Relaxed point defects in Ge2Sb2Te5 (P-3m1)

Each is one defect in a periodic cell, named by the atoms that it adds and removes. Nearby atoms may have rearranged, and its site needn't be the most stable one. Unless it was free, the lattice is the bulk crystal's, which may come from another functional.

One Te vacancy (Ge14Sb14Te34, charge +2), relaxed in r2SCAN+rVV10:
62
Lattice="8.4912 7.3536 0 -2.1228 11.0304 0 0 0 17.2156" pbc="T T T"
Te 2.121 3.668 0.011
Te -0.009 7.341 0.021
Te 4.247 7.335 0.023
Te 8.458 7.348 0.021
Te 2.126 11.002 0.035
Te 6.363 11.064 0.009
Te 4.253 14.7 0.025
Ge 6.448 6.253 1.595
Ge 6.417 13.385 1.582
Ge 2.032 13.49 1.603
Ge 2.081 6.17 1.69
Ge 4.24 9.722 1.738
Ge 0.084 9.839 1.699
Ge 0.033 2.444 1.75
Te 0.009 4.921 3.376
Te 6.367 8.549 3.367
Te 2.134 8.551 3.402
Te 0.037 12.222 3.358
Te 4.146 4.769 3.528
Te 4.338 12.193 3.492
Te 6.357 16.054 3.547
Sb 2.2 3.701 5.331
Sb 6.324 11.08 5.287
Sb 4.276 7.394 5.436
Sb -2.095 10.916 5.373
Sb 2.096 11.016 5.447
Sb 0.03 7.302 5.461
Sb 4.256 14.688 5.49
Te 2.189 6.094 7.116
Te 6.406 6.111 7.134
Te 0.003 9.761 7.143
Te 4.267 9.81 7.105
Te 6.416 13.409 7.135
Te 2.116 13.476 7.146
Te -0.036 4.875 10.106
Te 4.196 4.925 10.101
Te 2.096 8.597 10.084
Te 6.361 8.618 10.087
Te -0.087 12.29 10.088
Te 4.212 12.265 10.099
Te 6.343 15.948 10.092
Sb 4.243 14.71 11.727
Sb 2.117 3.685 11.811
Sb 0.015 7.372 11.766
Sb 4.243 7.372 11.804
Sb 8.482 7.383 11.782
Sb 2.1 11.03 11.785
Sb 6.385 11.046 11.795
Te 2.12 6.14 13.835
Te 6.343 6.138 13.849
Te -0.017 9.8 13.837
Te 4.21 9.832 13.835
Te 2.117 13.498 13.832
Te 6.351 13.502 13.841
Te -0.001 2.448 13.858
Ge -0.049 4.934 15.446
Ge 6.369 8.507 15.428
Ge 2.128 8.637 15.425
Ge 0.085 12.325 15.412
Ge 4.24 4.919 15.473
Ge 4.305 12.306 15.492
Ge 6.354 15.939 15.487

One Te vacancy (Ge14Sb14Te34, charge -2), relaxed in r2SCAN+rVV10:
62
Lattice="8.4912 7.3536 0 -2.1228 11.0304 0 0 0 17.2156" pbc="T T T"
Te -0.067 7.421 0.01
Te 8.463 7.458 0.012
Te 4.201 14.783 0.005
Ge 6.398 6.143 1.645
Ge 2.092 6.155 1.636
Ge -0.049 9.766 1.62
Ge 6.401 13.506 1.613
Ge 2.118 13.552 1.637
Ge 0.013 2.424 1.651
Ge 4.287 9.823 1.701
Te 4.171 12.316 3.344
Te -0.013 4.979 3.38
Te 4.225 4.968 3.364
Te 6.342 8.638 3.369
Te 2.097 8.655 3.359
Te -0.035 12.318 3.393
Te 6.329 16.015 3.383
Sb 2.103 3.709 5.34
Sb 2.108 11.089 5.341
Sb 0.007 0.044 5.372
Sb -0.011 7.38 5.354
Sb 4.221 7.392 5.367
Sb 6.343 11.08 5.365
Sb 4.207 14.77 5.393
Te -0.029 2.57 7.102
Te 2.083 6.175 7.11
Te 6.359 6.168 7.092
Te -0.018 9.865 7.102
Te 4.248 9.865 7.085
Te 2.101 13.535 7.088
Te 6.397 13.509 7.118
Te 4.163 4.923 9.999
Te 6.307 8.574 10.042
Te 6.345 15.842 10.039
Te 2.051 8.576 10.068
Te -0.05 12.282 10.061
Te 4.226 12.255 10.101
Te -0.701 4.242 11.097
Sb 4.279 7.335 11.602
Sb 4.228 14.651 11.622
Sb 8.387 7.413 11.688
Sb 2.182 11.008 11.675
Sb 2.111 3.552 11.868
Sb -0.092 7.092 11.853
Sb -0.182 2.626 13.608
Te 2.091 6.17 13.818
Te 6.32 6.189 13.796
Te -0.058 9.846 13.785
Te 4.252 9.862 13.777
Te 2.146 13.487 13.832
Te 6.296 13.622 13.895
Ge 0.01 4.918 15.326
Ge 6.32 8.575 15.339
Ge 2.208 8.671 15.343
Ge 0.054 12.216 15.348
Ge 4.26 12.157 15.441
Ge 6.371 15.974 15.374
Ge 4.258 4.877 15.452
Te 2.033 11.104 17.145
Te 2.075 3.761 17.179
Te 4.226 7.447 17.174
Te 6.336 11.099 17.208

One Sb vacancy (Ge14Sb13Te35, charge -3), relaxed in r2SCAN+rVV10:
62
Lattice="8.4912 7.3536 0 -2.1228 11.0304 0 0 0 17.2156" pbc="T T T"
Ge -0.022 2.44 1.762
Ge 2.139 6.116 1.752
Ge 6.356 6.128 1.775
Ge -0.007 9.795 1.791
Ge 2.049 13.355 1.821
Ge 6.314 13.589 1.835
Ge 4.397 9.792 1.85
Te 4.273 12.248 3.341
Te 0.016 4.889 3.355
Te 4.279 4.893 3.355
Te 2.145 8.564 3.361
Te 6.444 8.557 3.388
Te 0.002 12.212 3.376
Te 6.366 15.957 3.388
Sb 2.02 3.623 5.457
Sb 4.332 7.258 5.487
Sb 0.022 7.466 5.474
Sb 2.074 10.986 5.455
Sb 6.457 10.995 5.483
Sb 4.253 14.794 5.504
Te 0.01 2.362 7.011
Te -0.003 9.84 7.043
Te 2.173 6.124 7.114
Te 6.417 6.115 7.091
Te 4.303 9.775 7.113
Te 2.117 13.441 7.114
Te 6.409 13.506 7.137
Te 6.334 15.973 10.048
Te -0.018 4.941 10.079
Te 4.199 4.913 10.076
Te 2.105 8.593 10.064
Te 6.355 8.595 10.053
Te -0.027 12.292 10.065
Te 4.226 12.274 10.072
Sb 0.006 0.012 11.8
Sb 2.134 3.704 11.818
Sb -0.006 7.358 11.792
Sb 4.24 7.366 11.787
Sb 2.106 11.032 11.807
Sb 6.361 11.034 11.832
Sb 4.247 14.718 11.812
Te -0.019 2.469 13.784
Te 6.362 6.126 13.77
Te 2.115 6.15 13.787
Te 0.005 9.842 13.77
Te 4.249 9.816 13.784
Te 2.125 13.496 13.78
Te 6.367 13.49 13.777
Ge 0.008 4.899 15.525
Ge 4.249 4.926 15.506
Ge 2.094 8.573 15.539
Ge 6.374 8.622 15.504
Ge 0.015 12.241 15.533
Ge 4.228 12.265 15.533
Ge 6.326 15.928 15.526
Te 4.278 14.728 17.15
Te 2.127 3.692 17.168
Te 4.242 7.345 17.166
Te 0.013 7.358 17.164
Te -2.102 11.024 17.173
Te 6.373 11.001 17.164
Te 2.113 11.05 17.167

One Ge vacancy (Ge13Sb14Te35, charge -2), relaxed in r2SCAN+rVV10:
62
Lattice="8.4912 7.3536 0 -2.1228 11.0304 0 0 0 17.2156" pbc="T T T"
Te 2.14 3.675 -0.001
Te -2.117 11.028 0.003
Te 6.384 11.027 0.007
Ge 2.062 6.078 1.74
Ge 6.405 6.141 1.737
Ge 4.271 9.742 1.725
Ge -0.008 9.821 1.724
Ge 2.118 13.493 1.733
Ge 6.384 13.469 1.73
Te 0.014 4.892 3.383
Te 4.255 4.887 3.367
Te 2.128 8.568 3.367
Te 6.376 8.581 3.383
Te -0.006 12.26 3.374
Te 4.269 12.255 3.355
Te 6.387 15.926 3.367
Sb 0.037 7.244 5.346
Sb 4.339 7.424 5.323
Sb 2.01 11.056 5.285
Sb 2.133 3.706 5.421
Sb -2.089 11.02 5.398
Sb 6.342 11.01 5.398
Sb 4.245 14.69 5.387
Te 0.021 2.432 7.094
Te 2.148 6.106 7.128
Te 6.411 6.108 7.095
Te 0.036 9.819 7.089
Te 4.295 9.784 7.097
Te 2.158 13.467 7.089
Te 6.398 13.467 7.108
Te -0.037 4.914 10.092
Te 4.214 4.921 10.088
Te 2.087 8.618 10.064
Te 6.347 8.581 10.097
Te -0.026 12.301 10.101
Te 4.233 12.274 10.104
Te 6.342 15.958 10.101
Sb 2.145 3.667 11.849
Sb 0.004 7.348 11.814
Sb 4.255 7.365 11.8
Sb 2.088 11.042 11.817
Sb 6.379 11.069 11.831
Sb 4.242 14.707 11.835
Sb 8.451 7.351 11.859
Te 0.004 2.461 13.831
Te 2.104 6.155 13.834
Te 6.373 6.165 13.796
Te -0.001 9.827 13.817
Te 4.235 9.812 13.826
Te 2.104 13.502 13.816
Te 6.368 13.475 13.8
Ge -0.03 4.908 15.499
Ge 2.131 8.604 15.501
Ge 6.335 8.588 15.502
Ge 0.002 12.265 15.522
Ge 4.127 4.819 15.576
Ge 4.381 12.209 15.601
Ge 6.338 16.077 15.588
Te 0.005 7.352 17.205
Te 4.261 7.362 17.208
Te 2.124 11.033 17.209
Te 4.259 14.712 17.206

One interstitial Te atom (Ge14Sb14Te36, charge -2), relaxed in r2SCAN+rVV10:
64
Lattice="8.4912 7.3536 0 -2.1228 11.0304 0 0 0 17.2156" pbc="T T T"
Ge 0.126 9.978 1.591
Ge 0.144 2.405 1.701
Ge 6.487 6.222 1.653
Ge 2.203 6.321 1.699
Ge 4.368 9.908 1.678
Ge 2.133 13.531 1.672
Ge 6.346 13.516 1.728
Te 0.06 12.223 3.22
Te 4.183 12.264 3.241
Te 6.593 15.977 3.19
Te 0.045 4.672 3.332
Te 4.353 4.937 3.253
Te 6.378 8.498 3.293
Te 2.171 8.612 3.314
Sb 4.52 14.889 5.081
Sb 0.146 7.157 5.199
Sb 6.311 11.115 5.181
Sb 4.28 7.474 5.331
Sb 2.534 3.695 5.365
Sb -2.009 11.084 5.576
Sb 1.953 11.141 5.89
Te 6.402 6.022 6.946
Te 6.508 13.414 6.881
Te 2.194 6.01 7.043
Te 2.757 13.845 7.022
Te -0.228 9.204 7.096
Te 4.202 9.868 7.157
Te 7.504 9.645 7.287
Te -0.114 12.525 7.26
Te -0.074 4.847 10.092
Te 4.161 4.886 10.139
Te 2.061 8.553 10.099
Te 4.127 12.207 10.11
Te 6.285 15.931 10.111
Te 6.268 8.429 10.224
Te -0.178 12.151 10.427
Sb -0.033 7.387 11.757
Sb 6.326 11.031 11.817
Sb 4.223 14.72 11.82
Sb 2.098 3.743 11.906
Sb 4.186 7.352 11.909
Sb 2.113 11.01 11.94
Sb 8.393 7.296 12.049
Te -0.067 2.412 13.828
Te -0.029 9.716 13.849
Te 4.219 9.75 13.84
Te 6.348 13.436 13.776
Te 2.094 13.463 13.806
Te 6.246 6.031 13.892
Te 2.043 6.097 13.866
Ge 0.03 5.001 15.534
Ge 4.209 4.98 15.512
Ge 2.115 8.637 15.528
Ge 6.387 8.694 15.485
Ge 4.343 12.345 15.512
Ge 0.054 12.359 15.475
Ge 6.36 15.939 15.55
Te 2.162 11.029 17.109
Te 6.356 10.993 17.148
Te 6.375 18.317 17.111
Te 2.055 3.617 17.172
Te 0.004 7.297 17.173
Te 4.216 7.301 17.194
Te 4.26 14.667 17.174

One interstitial Te atom (Ge14Sb14Te36, charge -1, atomic moments summing to 0.5 μB), relaxed in r2SCAN+rVV10:
64
Lattice="8.4912 7.3536 0 -2.1228 11.0304 0 0 0 17.2156" pbc="T T T"
Ge 6.508 6.232 1.634
Ge 0.115 9.991 1.591
Ge 0.168 2.406 1.711
Ge 2.239 6.358 1.71
Ge 4.347 9.908 1.671
Ge 6.27 13.452 1.705
Ge 2.153 13.569 1.665
Te 4.338 4.949 3.227
Te 6.512 15.877 3.219
Te 0.029 4.735 3.331
Te 6.4 8.502 3.32
Te 2.163 8.625 3.339
Te 0.086 12.204 3.258
Te 4.152 12.256 3.278
Sb 0.117 7.226 5.248
Sb 6.332 11.156 5.151
Sb 4.427 14.852 5.21
Sb 2.423 3.806 5.25
Sb 4.278 7.482 5.276
Sb -1.951 10.812 5.351
Sb 1.915 11.249 5.935
Te 6.445 13.458 6.893
Te 2.178 6.04 7.036
Te 6.415 6.095 6.974
Te 1.4 1.755 7.126
Te 4.115 9.821 7.126
Te 2.522 13.829 7.134
Te -0.176 9.317 7.172
Te 7.198 9.818 7.526
Te -0.016 4.835 10.103
Te 4.202 4.881 10.149
Te 2.101 8.515 10.118
Te 4.186 12.184 10.103
Te 6.315 15.881 10.114
Te 6.298 8.388 10.253
Te -0.027 12.117 10.283
Sb 0.022 7.35 11.766
Sb 6.372 11.001 11.804
Sb 4.275 14.711 11.833
Sb 2.151 3.704 11.853
Sb 2.17 10.994 11.895
Sb 4.24 7.317 11.962
Sb -2.091 10.974 11.99
Te -0.011 2.389 13.816
Te 0.015 9.696 13.837
Te 4.263 9.727 13.85
Te 2.13 13.432 13.824
Te 6.368 13.408 13.799
Te 6.323 6.034 13.866
Te 2.07 6.056 13.859
Ge 4.251 4.978 15.488
Ge 2.145 8.612 15.547
Ge 6.436 8.691 15.47
Ge 4.365 12.342 15.471
Ge 0.091 12.372 15.46
Ge 6.445 15.936 15.526
Ge 0.062 5.018 15.555
Te -2.103 10.955 17.134
Te 2.163 10.982 17.142
Te 2.076 3.606 17.167
Te 0.021 7.293 17.183
Te 4.24 7.297 17.181
Te 6.378 10.969 17.181
Te 4.261 14.647 17.165

One interstitial Sb atom (Ge14Sb15Te35, charge +5), relaxed in r2SCAN+rVV10:
64
Lattice="8.4912 7.3536 0 -2.1228 11.0304 0 0 0 17.2156" pbc="T T T"
Te 2.035 3.652 0.02
Te -0.044 7.336 0.005
Te 4.185 7.302 0.007
Te 8.406 7.336 0.01
Te 2.065 10.976 0.05
Te 6.295 10.989 0.036
Te 4.187 14.641 0.026
Ge 2.208 6.101 1.5
Ge 6.439 13.63 1.524
Ge 6.424 6.286 1.591
Ge 4.292 9.811 1.589
Ge 0.027 2.495 1.658
Ge 0.029 9.92 1.652
Ge 2.045 13.502 1.701
Te -0.151 12.2 3.322
Te 4.211 4.849 3.37
Te -0.096 4.928 3.364
Te 2.085 8.537 3.359
Te 6.305 8.526 3.403
Te 4.259 12.205 3.351
Te 6.254 15.844 3.452
Sb 2.089 4.085 5.082
Sb 2.557 10.783 5.111
Sb 6.466 11.077 5.319
Sb 4.243 7.325 5.426
Sb 8.193 7.275 5.427
Sb -0.03 7.482 5.392
Sb 4.322 14.677 5.418
Sb 0.454 12.426 6.502
Te 2.095 6.114 7.111
Te 4.327 9.712 7.1
Te 6.435 13.468 7.102
Te -0.209 2.315 7.219
Te 6.246 6.029 7.168
Te -0.297 9.683 7.351
Te 2.806 13.258 7.776
Te -0.058 4.863 10.142
Te 4.179 4.923 10.15
Te 2.054 8.555 10.083
Te -0.074 12.243 10.149
Te 6.272 15.906 10.113
Te 6.278 8.576 10.159
Te 4.271 12.185 10.199
Sb 2.157 3.735 11.804
Sb 0.017 7.365 11.759
Sb 4.224 7.424 11.821
Sb 2.107 11.003 11.805
Sb 4.246 14.761 11.817
Sb 6.364 18.369 11.777
Sb 6.49 10.998 11.919
Te -0.005 2.438 13.891
Te 2.069 6.122 13.882
Te 6.308 6.107 13.858
Te -0.054 9.79 13.858
Te 4.198 9.787 13.856
Te 2.083 13.435 13.881
Te 6.335 13.476 13.866
Ge 4.3 4.929 15.415
Ge 0.032 5.032 15.424
Ge 2.19 8.66 15.421
Ge 6.463 8.678 15.436
Ge 0.129 12.244 15.432
Ge 6.35 15.998 15.431
Ge 4.327 12.368 15.462

One interstitial Sb atom (Ge14Sb15Te35, charge +3), loosely relaxed in r2SCAN+rVV10:
64
Lattice="8.4912 7.3536 0 -2.1228 11.0304 0 0 0 17.2156" pbc="T T T"
Te 2.126 3.692 0.012
Te 0.001 7.347 0.018
Te 4.248 7.346 0.004
Te 8.49 7.354 -0.001
Ge 6.467 13.439 1.648
Ge 2.132 13.567 1.637
Ge -0.005 2.428 1.717
Ge 2.111 6.114 1.699
Ge 6.407 6.097 1.678
Ge 4.121 9.737 1.677
Ge -0.008 9.798 1.694
Te 0.016 4.881 3.342
Te 4.28 4.89 3.34
Te 6.36 8.565 3.306
Te 4.26 12.23 3.346
Te 0.032 12.256 3.309
Te 6.399 15.894 3.312
Te 2.121 8.568 3.357
Sb -2.099 11.039 5.043
Sb 2.248 3.707 5.318
Sb 4.18 7.429 5.34
Sb 6.29 11.024 5.302
Sb 2.182 11.073 5.309
Sb 4.262 14.608 5.291
Sb -0.038 7.222 5.371
Te 0.059 2.475 6.948
Te 6.382 6.075 6.951
Te 0.058 9.759 6.99
Te 2.171 6.111 7.076
Te 4.256 9.801 7.085
Te 6.38 13.424 7.085
Te 2.174 13.463 7.079
Sb -2.12 11.031 8.608
Te 4.193 4.922 10.136
Te -0.012 4.963 10.125
Te 2.113 8.586 10.123
Te 4.197 12.273 10.136
Te 6.313 8.627 10.222
Te -0.013 12.313 10.262
Te 6.308 15.912 10.262
Sb 6.405 11.161 11.839
Sb 2.102 3.777 11.924
Sb 4.185 7.312 11.901
Sb 0.076 7.361 11.906
Sb 2.185 10.953 11.873
Sb 4.115 14.675 11.894
Sb 8.463 7.344 12.17
Te -0.032 2.492 13.9
Te 6.336 6.13 13.902
Te 2.111 6.159 13.865
Te 0.007 9.82 13.904
Te 4.246 9.818 13.855
Te 2.089 13.493 13.871
Te 6.353 13.503 13.868
Ge 2.242 8.647 15.536
Ge 6.371 8.586 15.518
Ge -0.047 12.282 15.538
Ge 4.254 12.269 15.513
Ge 6.368 15.951 15.495
Ge 4.231 4.814 15.577
Ge -0.101 4.946 15.564
Te 2.121 11.039 17.207
Te 6.368 11.04 17.193
Te 4.243 14.692 17.201

One interstitial Sb atom (Ge14Sb15Te35, charge +4, atomic moments summing to 0.7 μB), loosely relaxed in r2SCAN+rVV10:
64
Lattice="8.4912 7.3536 0 -2.1228 11.0304 0 0 0 17.2156" pbc="T T T"
Te 2.069 3.649 0.034
Te -0.04 7.312 -0.001
Te 4.189 7.301 0.01
Te 8.423 7.316 0.016
Te 2.08 10.981 0.032
Te 6.299 10.98 0.038
Te 4.208 14.652 0.017
Ge 2.193 6.129 1.51
Ge 6.427 13.645 1.522
Ge 6.434 6.271 1.594
Ge 4.278 9.808 1.589
Ge 0.039 9.919 1.645
Ge 0.057 2.483 1.662
Ge 2.036 13.479 1.684
Te -0.1 12.191 3.257
Te 4.208 4.85 3.377
Te -0.101 4.918 3.359
Te 2.086 8.542 3.38
Te 6.318 8.515 3.405
Te 4.255 12.192 3.369
Te 6.304 15.874 3.424
Sb 2.079 4.083 5.064
Sb 2.511 10.825 5.141
Sb 8.213 7.28 5.427
Sb 4.239 7.351 5.405
Sb -0.037 7.477 5.41
Sb 6.452 11.072 5.351
Sb 4.306 14.686 5.367
Sb 0.392 12.467 6.521
Te 6.259 6.027 7.132
Te 2.107 6.093 7.099
Te 4.312 9.732 7.105
Te 6.405 13.463 7.103
Te -0.287 2.296 7.286
Te -0.257 9.643 7.369
Te 2.737 13.396 7.652
Te -0.063 4.87 10.133
Te 2.069 8.546 10.097
Te 6.279 15.9 10.118
Te 4.185 4.916 10.162
Te 6.268 8.547 10.175
Te -0.058 12.241 10.151
Te 4.299 12.175 10.232
Sb 2.14 3.732 11.804
Sb 0.012 7.368 11.763
Sb 4.223 7.402 11.837
Sb -2.12 11.026 11.782
Sb 2.149 11.014 11.821
Sb 4.259 14.741 11.826
Sb 6.435 11.023 11.884
Te 0.011 2.418 13.9
Te 2.063 6.111 13.882
Te 6.32 6.103 13.866
Te -0.043 9.78 13.855
Te 4.208 9.787 13.865
Te 2.094 13.433 13.875
Te 6.344 13.465 13.873
Ge 4.301 4.933 15.417
Ge 0.03 4.99 15.435
Ge 2.178 8.671 15.42
Ge 6.471 8.684 15.445
Ge 0.091 12.27 15.407
Ge 6.354 15.996 15.439
Ge 4.326 12.354 15.485

One interstitial Ge atom (Ge15Sb14Te35, charge +4), loosely relaxed in r2SCAN+rVV10:
64
Lattice="8.4912 7.3536 0 -2.1228 11.0304 0 0 0 17.2156" pbc="T T T"
Te 2.109 3.683 0.024
Te -0.014 7.343 0.033
Te 4.225 7.33 0.039
Te 2.152 11.028 0.043
Te 6.348 11.015 0.026
Te 4.253 14.69 0.026
Te 6.365 18.361 0.024
Ge 2.144 6.127 1.638
Ge 6.375 6.184 1.605
Ge 4.253 9.772 1.625
Ge 6.38 13.486 1.59
Ge -0.051 2.314 1.74
Ge 0.184 9.827 1.661
Ge 2.052 13.594 1.699
Te 0.016 4.837 3.379
Te 4.255 4.884 3.371
Te 2.139 8.526 3.378
Te 6.374 8.521 3.378
Te -0.002 12.228 3.355
Te 4.214 12.242 3.375
Te 6.391 15.887 3.391
Sb 2.185 3.742 5.234
Sb 0.031 7.164 5.24
Sb 6.201 11.087 5.211
Sb 4.413 14.803 5.221
Sb 8.439 7.331 5.272
Sb 2.155 10.934 5.254
Sb 4.264 7.331 5.506
Te 6.385 13.42 7.024
Te 0.008 2.414 7.086
Te 2.142 6.058 7.092
Te 6.434 6.096 7.092
Te 0.018 9.696 7.072
Te 4.261 9.799 7.073
Te 2.185 13.411 7.099
Ge 0.027 12.206 7.948
Te 4.184 4.937 10.138
Te -0.001 4.953 10.124
Te 2.11 8.618 10.109
Te 6.327 8.569 10.117
Te 4.235 12.237 10.127
Te 6.293 15.929 10.1
Te -0.062 12.362 10.5
Sb -0.016 7.432 11.765
Sb 4.251 7.403 11.834
Sb 6.399 11.05 11.79
Sb 4.224 14.675 11.802
Sb 8.289 7.245 11.93
Sb 2.254 10.961 11.949
Sb 2.137 3.954 11.954
Te 6.365 13.506 13.848
Te -0.022 2.454 13.896
Te 6.323 6.114 13.876
Te 2.086 6.196 13.92
Te -0.009 9.826 13.886
Te 4.257 9.824 13.883
Te 2.104 13.493 13.896
Ge -0.01 12.286 15.418
Ge -0.044 4.917 15.478
Ge 4.122 4.852 15.537
Ge 6.483 8.551 15.525
Ge 2.13 8.748 15.511
Ge 4.32 12.36 15.454
Ge 6.369 15.921 15.473

One interstitial Ge atom (Ge15Sb14Te35, charge +2), relaxed in r2SCAN+rVV10:
64
Lattice="8.4912 7.3536 0 -2.1228 11.0304 0 0 0 17.2156" pbc="T T T"
Te 0 0.001 -0.001
Te 2.122 3.692 0.011
Te 4.244 7.346 0.007
Te 0.003 7.351 0.017
Ge 0.005 2.435 1.719
Ge 2.113 6.115 1.703
Ge 6.393 6.105 1.687
Ge -0.005 9.794 1.706
Ge 4.154 9.76 1.692
Ge 6.439 13.442 1.664
Ge 2.133 13.544 1.663
Te 6.36 8.567 3.324
Te 0.028 12.26 3.328
Te 6.394 15.896 3.326
Te 0.013 4.89 3.363
Te 4.268 4.887 3.359
Te 2.128 8.571 3.371
Te 4.26 12.235 3.37
Sb -2.108 11.035 5.121
Sb 6.316 11.025 5.339
Sb 2.162 11.058 5.349
Sb 4.258 14.642 5.332
Sb 2.205 3.696 5.35
Sb -0.032 7.267 5.39
Sb 4.2 7.406 5.364
Te 0.05 2.421 7
Te 6.415 6.107 7.001
Te 0.013 9.791 7.037
Te 2.162 6.113 7.095
Te 4.257 9.795 7.104
Te 6.389 13.435 7.104
Te 2.168 13.47 7.099
Ge -2.12 11.028 8.607
Te -0.023 4.95 10.109
Te 4.198 4.916 10.113
Te 2.11 8.591 10.107
Te 4.206 12.273 10.116
Te 6.357 8.594 10.173
Te -0.048 12.281 10.207
Te 6.32 15.965 10.211
Sb 2.165 10.977 11.845
Sb 6.396 11.115 11.823
Sb 2.108 3.741 11.882
Sb 4.207 7.327 11.861
Sb 0.052 7.359 11.872
Sb 4.159 14.688 11.862
Sb 8.473 7.348 12.092
Te 2.108 6.151 13.839
Te 4.24 9.814 13.841
Te 6.356 13.497 13.849
Te -0.029 2.489 13.889
Te 6.339 6.126 13.885
Te 0.008 9.818 13.887
Te 2.1 13.496 13.851
Ge -0.074 4.942 15.548
Ge 2.212 8.624 15.522
Ge 6.369 8.589 15.507
Ge -0.03 12.275 15.529
Ge 4.252 12.267 15.508
Ge 6.359 15.946 15.495
Ge 4.232 4.838 15.551
Te 2.123 11.04 17.206
Te 6.367 11.038 17.194
Te 4.245 14.693 17.2

Sb in place of one Te atom (Ge14Sb15Te34, charge -1), loosely relaxed in r2SCAN+rVV10:
63
Lattice="8.4912 7.3536 0 -2.1228 11.0304 0 0 0 17.2156" pbc="T T T"
Ge -0.006 2.437 1.712
Ge 2.113 6.078 1.725
Ge -0.026 9.815 1.724
Ge 4.286 9.8 1.724
Ge 6.311 6.094 1.765
Ge 2.159 13.427 1.768
Ge 6.38 13.507 1.765
Te 4.278 4.899 3.346
Te 4.26 12.247 3.346
Te 6.378 15.906 3.344
Te 0.017 4.881 3.366
Te 2.14 8.567 3.365
Te 6.385 8.568 3.372
Te 0.009 12.238 3.372
Sb 4.24 7.33 5.363
Sb -0.005 7.36 5.357
Sb 2.138 11.027 5.364
Sb 4.254 14.697 5.385
Sb 0.006 0.084 5.531
Sb 2.038 3.62 5.536
Sb 6.447 10.958 5.544
Te 2.151 6.12 7.109
Te 6.393 6.103 7.117
Te 0.052 9.786 7.11
Te 4.265 9.771 7.118
Te 2.174 13.453 7.109
Te 6.407 13.475 7.106
Sb 0.024 2.435 7.259
Te -0.018 4.94 10.072
Te 4.223 4.927 10.085
Te 2.096 8.603 10.09
Te 6.331 8.597 10.071
Te -0.017 12.279 10.065
Te 4.224 12.282 10.082
Te 6.343 15.962 10.08
Sb 0.001 0.002 11.801
Sb 2.118 3.681 11.8
Sb -0.004 7.363 11.818
Sb 4.245 7.356 11.81
Sb 2.127 11.038 11.803
Sb 6.369 11.032 11.807
Sb 4.245 14.713 11.828
Te -0.007 2.472 13.796
Te 2.116 6.149 13.801
Te 6.369 6.145 13.798
Te -0.009 9.83 13.793
Te 4.247 9.828 13.801
Te 2.119 13.505 13.8
Te 6.366 13.496 13.805
Ge 0.017 4.905 15.499
Ge 4.252 4.905 15.498
Ge 2.116 8.575 15.508
Ge 6.355 8.612 15.495
Ge -0.024 12.235 15.514
Ge 4.225 12.27 15.498
Ge 6.358 15.931 15.5
Te 2.125 3.684 17.187
Te 0.01 7.354 17.183
Te 4.247 7.369 17.177
Te -2.098 11.035 17.178
Te 2.122 11.038 17.183
Te 6.374 11.018 17.187
Te 4.249 14.714 17.183

Ge in place of one Te atom (Ge15Sb14Te34, charge -2), relaxed in r2SCAN+rVV10:
63
Lattice="8.4912 7.3536 0 -2.1228 11.0304 0 0 0 17.2156" pbc="T T T"
Ge -0.015 2.436 1.72
Ge 2.106 6.056 1.742
Ge -0.044 9.828 1.749
Ge 4.315 9.809 1.747
Ge 6.287 6.087 1.797
Ge 2.172 13.411 1.806
Ge 6.389 13.528 1.806
Te 6.371 15.92 3.348
Te 0.02 4.889 3.354
Te 4.27 4.888 3.35
Te 2.143 8.566 3.365
Te 6.38 8.566 3.359
Te 0.014 12.233 3.361
Te 4.277 12.25 3.355
Sb 4.232 7.314 5.38
Sb -0.009 7.374 5.365
Sb 2.155 11.026 5.369
Sb 4.256 14.698 5.411
Sb 1.924 3.552 5.645
Sb 0.009 0.223 5.66
Sb 6.554 10.887 5.668
Te 2.138 6.113 7.102
Te 6.395 6.115 7.128
Te 0.06 9.813 7.102
Te 4.278 9.76 7.123
Te 2.161 13.445 7.098
Te 6.418 13.473 7.105
Ge 0.034 2.436 7.31
Te -0.012 4.924 10.039
Te 6.347 8.604 10.035
Te -0.04 12.296 10.021
Te 4.222 4.924 10.066
Te 2.098 8.597 10.07
Te 4.227 12.283 10.065
Te 6.34 15.959 10.06
Sb 0.004 0.003 11.78
Sb 2.111 3.682 11.784
Sb -0.004 7.351 11.8
Sb 4.258 7.367 11.783
Sb 2.108 11.044 11.77
Sb 6.373 11.028 11.79
Sb 4.241 14.713 11.826
Te -0.008 2.469 13.77
Te 2.12 6.15 13.777
Te 6.374 6.144 13.773
Te -0.008 9.829 13.767
Te 4.243 9.828 13.773
Te 2.12 13.508 13.773
Te 6.363 13.491 13.779
Ge 0.029 4.91 15.498
Ge 4.262 4.903 15.504
Ge 2.114 8.575 15.513
Ge 6.343 8.62 15.491
Ge -0.028 12.22 15.519
Ge 4.209 12.274 15.502
Ge 6.353 15.923 15.505
Te 2.126 3.683 17.169
Te 0.01 7.352 17.164
Te 4.249 7.377 17.157
Te -2.091 11.033 17.159
Te 2.113 11.04 17.165
Te 6.373 11.018 17.169
Te 4.253 14.716 17.163
